Tetragonal Hf2TeSeF4 from first principles

Hf2TeSeF4 was derived from HfSeF2 (P4/mmm; itself a randomly generated crystal) by making a 1 + 1 superlattice of Se and Te (001) planes (on the ordered crystal's own axes).

Method
Structure relaxed by r2SCAN in the program VASP. Relaxed separately: PBEsol (Quantum ESPRESSO) and the machine-learned potential SevenNet-l3i5.

Computing times, on virtual CPUs of a shared server
Method | k-points | One run
r2SCAN (VASP) | 6×6×3 | not given
r2SCAN (GPAW) | 6×6×3 | 2.4 min on 4 CPUs
PBEsol (Quantum ESPRESSO) | 6×6×3 | not given
GLLB-SC (GPAW) | 6×6×3 | 1.7 min on 2 CPUs
B3LYP (VASP) | 3×3×2 | not given
G0W0@PBE (VASP) | 3×3×1 | not given
SevenNet-l3i5 | n/a | under 1 s on 1 CPU
One run is the wall time to compute the 8-atom cell from scratch, at fixed geometry with those k-points, plus any analysis of its bands, orbitals and charges, which differs between methods.

Spin-orbit coupling is left out of the properties listed below, though the crystal holds Te.

Properties
Property | Method and value
Band gap (eV) | r2SCAN gives 0.64, PBEsol gives 0.39
Formation energy (eV/atom) | r2SCAN gives −2.863, PBEsol gives −2.576, SevenNet-l3i5 gives −2.557
Volume per atom (Å³) | r2SCAN gives 22.29, PBEsol gives 22.40, SevenNet-l3i5 gives 23.41
Bulk modulus (GPa) | SevenNet-l3i5 gives 84

In r2SCAN the gap is indirect; the valence edge is mainly Te p and Se p; the conduction edge is mainly Hf d. The hybrid B3LYP in the program VASP disagrees on the band gap, giving 1.29 eV. GLLB-SC in the program GPAW disagrees on the band gap, giving 1.14 eV.

Stability
At 0 K, SevenNet-l3i5 finds it unstable, with imaginary vibration at the zone centre (down to 40i cm⁻¹).

Structure
The crystal is tetragonal (P4/mmm). Its primitive cell in JSON:
{"lattice_angstrom": [[4.1135, 0.0, 0.0], [0.0, 4.1135, 0.0], [0.0, 0.0, 10.5404]], "species": ["F", "F", "F", "F", "Te", "Se", "Hf", "Hf"], "fractional": [[0.5, 0.0, 0.2603], [0.5, 0.0, 0.7397], [0.0, 0.5, 0.2603], [0.0, 0.5, 0.7397], [0.5, 0.5, 0.0], [0.5, 0.5, 0.5], [0.5, 0.5, 0.2609], [0.5, 0.5, 0.7391]]}